Relaxed structures from a DFT study of NH3 adsorbed on Ir(111) precovered with 7.8 F per nm²

They can include metastable forms and reference structures, such as a clean host or a free molecule. Learned potentials proposed many of the starting structures, and made any amorphous part.

A slab (F8H3Ir96N), relaxed in rev-vdW-DF2 with the first 64 atoms held:
108
Lattice="10.9144 0 0 -5.4572 9.4522 0 0 0 27.5" pbc="T T F"
Ir 1.364 0.788 6
Ir 4.093 0.788 6
Ir 6.822 0.788 6
Ir 9.55 0.788 6
Ir 0 3.151 6
Ir 2.729 3.151 6
Ir 5.457 3.151 6
Ir 8.186 3.151 6
Ir -1.364 5.514 6
Ir 1.364 5.514 6
Ir 4.093 5.514 6
Ir 6.822 5.514 6
Ir -2.729 7.877 6
Ir 0 7.877 6
Ir 2.729 7.877 6
Ir 5.457 7.877 6
Ir 0 0 8.228
Ir 2.729 0 8.228
Ir 5.457 0 8.228
Ir 8.186 0 8.228
Ir -1.364 2.363 8.228
Ir 1.364 2.363 8.228
Ir 4.093 2.363 8.228
Ir 6.822 2.363 8.228
Ir -2.729 4.726 8.228
Ir 0 4.726 8.228
Ir 2.729 4.726 8.228
Ir 5.457 4.726 8.228
Ir -4.093 7.089 8.228
Ir -1.364 7.089 8.228
Ir 1.364 7.089 8.228
Ir 4.093 7.089 8.228
Ir 0 1.575 10.456
Ir 2.729 1.575 10.456
Ir 5.457 1.575 10.456
Ir 8.186 1.575 10.456
Ir -1.364 3.938 10.456
Ir 1.364 3.938 10.456
Ir 4.093 3.938 10.456
Ir 6.822 3.938 10.456
Ir -2.729 6.301 10.456
Ir 0 6.301 10.456
Ir 2.729 6.301 10.456
Ir 5.457 6.301 10.456
Ir -4.093 8.665 10.456
Ir -1.364 8.665 10.456
Ir 1.364 8.665 10.456
Ir 4.093 8.665 10.456
Ir 1.364 0.788 12.684
Ir 4.093 0.788 12.684
Ir 6.822 0.788 12.684
Ir 9.55 0.788 12.684
Ir 0 3.151 12.684
Ir 2.729 3.151 12.684
Ir 5.457 3.151 12.684
Ir 8.186 3.151 12.684
Ir -1.364 5.514 12.684
Ir 1.364 5.514 12.684
Ir 4.093 5.514 12.684
Ir 6.822 5.514 12.684
Ir -2.729 7.877 12.684
Ir 0 7.877 12.684
Ir 2.729 7.877 12.684
Ir 5.457 7.877 12.684
Ir 8.169 0.003 14.915
Ir 4.119 2.35 14.899
Ir 1.366 2.36 14.865
Ir 9.537 2.374 14.919
Ir -0.017 4.737 14.928
Ir 2.734 4.725 14.865
Ir 5.482 4.73 14.937
Ir -4.079 7.065 14.939
Ir 1.348 7.099 14.927
Ir 4.111 7.08 14.898
Ir -5.453 9.449 14.859
Ir -2.7 9.433 14.902
Ir 6.821 2.367 14.958
Ir -2.723 4.721 14.973
Ir -1.362 7.086 14.971
Ir 0.007 9.45 14.966
Ir 0.039 1.551 17.048
Ir 1.407 3.908 17.049
Ir 2.748 6.266 17.042
Ir -4.122 8.707 17.05
Ir 4.131 8.672 17.036
Ir 8.226 1.549 17.136
Ir 2.691 1.597 17.053
Ir 5.419 1.594 17.106
Ir -1.316 3.904 17.107
Ir 4.045 3.94 17.051
Ir 6.803 3.939 17.112
Ir -2.738 6.316 17.119
Ir 0.044 6.276 17.108
Ir 5.425 6.321 17.121
Ir 1.413 8.644 17.102
Ir -1.395 8.69 17.115
F 6.782 3.95 19.037
F -2.743 6.325 19.021
F 0.095 6.25 19.022
F 1.514 8.603 19.044
F -1.44 8.716 19.029
F 5.382 1.628 19.057
F -1.243 3.846 19.061
F 5.351 6.376 19.054
N 8.134 1.595 19.235
H 7.138 1.716 19.497
H 8.462 0.717 19.649
H 8.682 2.408 19.566

A slab (F8H3Ir96N), relaxed in rev-vdW-DF2 with the first 64 atoms held:
108
Lattice="10.9144 0 0 -5.4572 9.4522 0 0 0 27.5" pbc="T T F"
Ir 1.364 0.788 6
Ir 4.093 0.788 6
Ir 6.822 0.788 6
Ir 9.55 0.788 6
Ir 0 3.151 6
Ir 2.729 3.151 6
Ir 5.457 3.151 6
Ir 8.186 3.151 6
Ir -1.364 5.514 6
Ir 1.364 5.514 6
Ir 4.093 5.514 6
Ir 6.822 5.514 6
Ir -2.729 7.877 6
Ir 0 7.877 6
Ir 2.729 7.877 6
Ir 5.457 7.877 6
Ir 0 0 8.228
Ir 2.729 0 8.228
Ir 5.457 0 8.228
Ir 8.186 0 8.228
Ir -1.364 2.363 8.228
Ir 1.364 2.363 8.228
Ir 4.093 2.363 8.228
Ir 6.822 2.363 8.228
Ir -2.729 4.726 8.228
Ir 0 4.726 8.228
Ir 2.729 4.726 8.228
Ir 5.457 4.726 8.228
Ir -4.093 7.089 8.228
Ir -1.364 7.089 8.228
Ir 1.364 7.089 8.228
Ir 4.093 7.089 8.228
Ir 0 1.575 10.456
Ir 2.729 1.575 10.456
Ir 5.457 1.575 10.456
Ir 8.186 1.575 10.456
Ir -1.364 3.938 10.456
Ir 1.364 3.938 10.456
Ir 4.093 3.938 10.456
Ir 6.822 3.938 10.456
Ir -2.729 6.301 10.456
Ir 0 6.301 10.456
Ir 2.729 6.301 10.456
Ir 5.457 6.301 10.456
Ir -4.093 8.665 10.456
Ir -1.364 8.665 10.456
Ir 1.364 8.665 10.456
Ir 4.093 8.665 10.456
Ir 1.364 0.788 12.684
Ir 4.093 0.788 12.684
Ir 6.822 0.788 12.684
Ir 9.55 0.788 12.684
Ir 0 3.151 12.684
Ir 2.729 3.151 12.684
Ir 5.457 3.151 12.684
Ir 8.186 3.151 12.684
Ir -1.364 5.514 12.684
Ir 1.364 5.514 12.684
Ir 4.093 5.514 12.684
Ir 6.822 5.514 12.684
Ir -2.729 7.877 12.684
Ir 0 7.877 12.684
Ir 2.729 7.877 12.684
Ir 5.457 7.877 12.684
Ir 0.002 -0.001 14.859
Ir 8.169 0.007 14.918
Ir 1.368 2.36 14.866
Ir 4.116 2.366 14.936
Ir 9.536 2.373 14.919
Ir -0.014 4.738 14.926
Ir 2.746 4.716 14.898
Ir 5.468 4.704 14.937
Ir -4.065 7.07 14.902
Ir 1.347 7.096 14.927
Ir 4.098 7.086 14.865
Ir -2.698 9.438 14.902
Ir 5.463 0 14.968
Ir 6.822 2.364 14.961
Ir 8.187 4.721 14.968
Ir -1.359 7.086 14.968
Ir 0.034 1.544 17.048
Ir 1.383 3.904 17.042
Ir 2.769 6.302 17.042
Ir 4.139 8.649 17.045
Ir 8.231 1.548 17.136
Ir 2.677 1.58 17.05
Ir 5.436 1.575 17.109
Ir -1.32 3.908 17.105
Ir 4.062 3.956 17.122
Ir 6.813 3.954 17.112
Ir -2.763 6.322 17.114
Ir 0.04 6.278 17.105
Ir 5.428 6.343 17.05
Ir 1.414 8.644 17.106
Ir -4.13 8.686 17.053
Ir -1.399 8.684 17.115
F 5.417 1.583 19.049
F 6.802 3.97 19.036
F 0.099 6.245 19.019
F -2.811 6.348 19.027
F 1.506 8.607 19.047
F -1.443 8.712 19.028
F -1.252 3.859 19.062
F 3.992 3.998 19.055
N 8.149 1.598 19.234
H 7.152 1.703 19.5
H 8.492 0.726 19.648
H 8.689 2.42 19.559

A slab (F8H3Ir96N), relaxed in rev-vdW-DF2 with the first 64 atoms held:
108
Lattice="10.9144 0 0 -5.4572 9.4522 0 0 0 27.5" pbc="T T F"
Ir 1.364 0.788 6
Ir 4.093 0.788 6
Ir 6.822 0.788 6
Ir 9.55 0.788 6
Ir 0 3.151 6
Ir 2.729 3.151 6
Ir 5.457 3.151 6
Ir 8.186 3.151 6
Ir -1.364 5.514 6
Ir 1.364 5.514 6
Ir 4.093 5.514 6
Ir 6.822 5.514 6
Ir -2.729 7.877 6
Ir 0 7.877 6
Ir 2.729 7.877 6
Ir 5.457 7.877 6
Ir 0 0 8.228
Ir 2.729 0 8.228
Ir 5.457 0 8.228
Ir 8.186 0 8.228
Ir -1.364 2.363 8.228
Ir 1.364 2.363 8.228
Ir 4.093 2.363 8.228
Ir 6.822 2.363 8.228
Ir -2.729 4.726 8.228
Ir 0 4.726 8.228
Ir 2.729 4.726 8.228
Ir 5.457 4.726 8.228
Ir -4.093 7.089 8.228
Ir -1.364 7.089 8.228
Ir 1.364 7.089 8.228
Ir 4.093 7.089 8.228
Ir 0 1.575 10.456
Ir 2.729 1.575 10.456
Ir 5.457 1.575 10.456
Ir 8.186 1.575 10.456
Ir -1.364 3.938 10.456
Ir 1.364 3.938 10.456
Ir 4.093 3.938 10.456
Ir 6.822 3.938 10.456
Ir -2.729 6.301 10.456
Ir 0 6.301 10.456
Ir 2.729 6.301 10.456
Ir 5.457 6.301 10.456
Ir -4.093 8.665 10.456
Ir -1.364 8.665 10.456
Ir 1.364 8.665 10.456
Ir 4.093 8.665 10.456
Ir 1.364 0.788 12.684
Ir 4.093 0.788 12.684
Ir 6.822 0.788 12.684
Ir 9.55 0.788 12.684
Ir 0 3.151 12.684
Ir 2.729 3.151 12.684
Ir 5.457 3.151 12.684
Ir 8.186 3.151 12.684
Ir -1.364 5.514 12.684
Ir 1.364 5.514 12.684
Ir 4.093 5.514 12.684
Ir 6.822 5.514 12.684
Ir -2.729 7.877 12.684
Ir 0 7.877 12.684
Ir 2.729 7.877 12.684
Ir 5.457 7.877 12.684
Ir 10.895 0.011 14.921
Ir 1.348 2.376 14.927
Ir 4.096 2.362 14.862
Ir 6.848 2.352 14.893
Ir -2.702 4.725 14.936
Ir 2.712 4.735 14.932
Ir 5.464 4.723 14.864
Ir -4.075 7.078 14.896
Ir -1.35 7.064 14.94
Ir 4.077 7.096 14.925
Ir -2.724 9.448 14.863
Ir 0.03 9.434 14.898
Ir -1.358 2.366 14.959
Ir 0.007 4.725 14.979
Ir 1.366 7.085 14.975
Ir 2.731 9.444 14.956
Ir 2.777 1.553 17.045
Ir 4.139 3.907 17.049
Ir 5.478 6.266 17.039
Ir -4.055 8.666 17.037
Ir -1.392 8.707 17.05
Ir 0.041 1.551 17.099
Ir 5.431 1.597 17.052
Ir 8.149 1.591 17.145
Ir -1.39 3.936 17.118
Ir 1.412 3.91 17.11
Ir 6.779 3.93 17.051
Ir -2.76 6.317 17.12
Ir -0.011 6.319 17.122
Ir 2.773 6.278 17.11
Ir 4.135 8.639 17.095
Ir 1.33 8.696 17.116
F 0.093 1.518 19.035
F 1.467 3.877 19.023
F -0.019 6.332 19.024
F 2.822 6.258 19.024
F 4.194 8.614 19.046
F -1.413 3.94 19.061
F -2.84 6.356 19.054
F 1.259 8.752 19.058
N 8.261 1.527 19.241
H 8.896 0.745 19.492
H 8.664 2.42 19.575
H 7.348 1.329 19.662

A slab (F8H3Ir96N), relaxed in rev-vdW-DF2 with the first 64 atoms held:
108
Lattice="10.9144 0 0 -5.4572 9.4522 0 0 0 27.5" pbc="T T F"
Ir 1.364 0.788 6
Ir 4.093 0.788 6
Ir 6.822 0.788 6
Ir 9.55 0.788 6
Ir 0 3.151 6
Ir 2.729 3.151 6
Ir 5.457 3.151 6
Ir 8.186 3.151 6
Ir -1.364 5.514 6
Ir 1.364 5.514 6
Ir 4.093 5.514 6
Ir 6.822 5.514 6
Ir -2.729 7.877 6
Ir 0 7.877 6
Ir 2.729 7.877 6
Ir 5.457 7.877 6
Ir 0 0 8.228
Ir 2.729 0 8.228
Ir 5.457 0 8.228
Ir 8.186 0 8.228
Ir -1.364 2.363 8.228
Ir 1.364 2.363 8.228
Ir 4.093 2.363 8.228
Ir 6.822 2.363 8.228
Ir -2.729 4.726 8.228
Ir 0 4.726 8.228
Ir 2.729 4.726 8.228
Ir 5.457 4.726 8.228
Ir -4.093 7.089 8.228
Ir -1.364 7.089 8.228
Ir 1.364 7.089 8.228
Ir 4.093 7.089 8.228
Ir 0 1.575 10.456
Ir 2.729 1.575 10.456
Ir 5.457 1.575 10.456
Ir 8.186 1.575 10.456
Ir -1.364 3.938 10.456
Ir 1.364 3.938 10.456
Ir 4.093 3.938 10.456
Ir 6.822 3.938 10.456
Ir -2.729 6.301 10.456
Ir 0 6.301 10.456
Ir 2.729 6.301 10.456
Ir 5.457 6.301 10.456
Ir -4.093 8.665 10.456
Ir -1.364 8.665 10.456
Ir 1.364 8.665 10.456
Ir 4.093 8.665 10.456
Ir 1.364 0.788 12.684
Ir 4.093 0.788 12.684
Ir 6.822 0.788 12.684
Ir 9.55 0.788 12.684
Ir 0 3.151 12.684
Ir 2.729 3.151 12.684
Ir 5.457 3.151 12.684
Ir 8.186 3.151 12.684
Ir -1.364 5.514 12.684
Ir 1.364 5.514 12.684
Ir 4.093 5.514 12.684
Ir 6.822 5.514 12.684
Ir -2.729 7.877 12.684
Ir 0 7.877 12.684
Ir 2.729 7.877 12.684
Ir 5.457 7.877 12.684
Ir 0.003 0.017 14.889
Ir 8.171 0.008 14.92
Ir 4.119 2.348 14.903
Ir 1.354 2.351 14.896
Ir -0.018 4.736 14.933
Ir 2.729 4.719 14.865
Ir 5.484 4.712 14.899
Ir -4.065 7.073 14.902
Ir 1.348 7.097 14.93
Ir 4.099 7.093 14.863
Ir -2.702 9.438 14.909
Ir -1.362 2.369 14.95
Ir 6.825 2.364 14.954
Ir -2.721 4.718 14.966
Ir -1.355 7.088 14.971
Ir 0.008 9.449 14.968
Ir 2.719 1.599 17.048
Ir 1.425 3.931 17.048
Ir 5.422 6.32 17.049
Ir 4.124 8.624 17.041
Ir -4.119 8.664 17.045
Ir 0.039 1.548 17.114
Ir 5.433 1.594 17.114
Ir 8.206 1.554 17.122
Ir -1.334 3.93 17.105
Ir 4.064 3.959 17.052
Ir 6.784 3.96 17.107
Ir -2.762 6.319 17.114
Ir 0.047 6.282 17.109
Ir 2.779 6.274 17.051
Ir 1.413 8.641 17.107
Ir -1.395 8.686 17.12
F 5.396 1.615 19.046
F -1.309 3.928 19.029
F 0.095 6.255 19.022
F -2.813 6.351 19.027
F -1.439 8.715 19.031
F 0.058 1.478 19.088
F 6.749 3.977 19.055
F 1.484 8.615 19.06
N 8.189 1.599 19.21
H 7.679 0.765 19.549
H 7.697 2.459 19.509
H 9.164 1.617 19.551
